Relaxed crystal structures

LaTaO4 (P21), relaxed in r2SCAN:
{"group": "P2_1", "cell": {"a": 7.751, "b": 5.593, "c": 7.837, "beta": 104.5}, "sites": [["La", "2a", 0.1348, 0, 0.1597], ["La", "2a", 0.1791, 0.044, 0.6638], ["Ta", "2a", 0.3319, 0.5512, 0.4528], ["Ta", "2a", 0.3326, 0.554, 0.9546], ["O", "2a", 0.1065, 0.7549, 0.4181], ["O", "2a", 0.1186, 0.7642, 0.8865], ["O", "2a", 0.164, 0.2903, 0.931], ["O", "2a", 0.1846, 0.2782, 0.4007], ["O", "2a", 0.3218, 0.6298, 0.2042], ["O", "2a", 0.3401, 0.492, 0.709], ["O", "2a", 0.4433, 0.8843, 0.5283], ["O", "2a", 0.452, 0.8742, 0.942]]}

LaTaO4 (P21), relaxed in HSEsol:
{"group": "P2_1", "cell": {"a": 7.705, "b": 5.536, "c": 7.765, "beta": 104.45}, "sites": [["La", "2a", 0.1319, 0, 0.1593], ["La", "2a", 0.1806, 0.0476, 0.6637], ["Ta", "2a", 0.3318, 0.5526, 0.453], ["Ta", "2a", 0.3328, 0.5557, 0.9552], ["O", "2a", 0.107, 0.7556, 0.4188], ["O", "2a", 0.1198, 0.7661, 0.8861], ["O", "2a", 0.1632, 0.2914, 0.9315], ["O", "2a", 0.1852, 0.278, 0.3997], ["O", "2a", 0.3214, 0.6345, 0.2039], ["O", "2a", 0.3399, 0.4872, 0.709], ["O", "2a", 0.4431, 0.885, 0.5309], ["O", "2a", 0.4524, 0.8745, 0.9389]]}

LaTaO4 (Pna21), relaxed in HSEsol:
{"group": "Pna2_1", "cell": {"a": 14.921, "b": 7.763, "c": 5.535}, "sites": [["La", "4a", 0.0648, 0.125, 0], ["La", "4a", 0.0918, 0.622, 0.0467], ["Ta", "4a", 0.1633, 0.3718, 0.5514], ["Ta", "4a", 0.1687, 0.874, 0.5578], ["O", "4a", 0.0531, 0.3912, 0.7554], ["O", "4a", 0.0599, 0.8567, 0.7659], ["O", "4a", 0.0834, 0.8917, 0.2929], ["O", "4a", 0.0915, 0.3551, 0.2753], ["O", "4a", 0.1608, 0.1245, 0.6346], ["O", "4a", 0.1699, 0.6245, 0.4888], ["O", "4a", 0.2227, 0.4219, 0.8806], ["O", "4a", 0.2244, 0.8275, 0.8813]]}
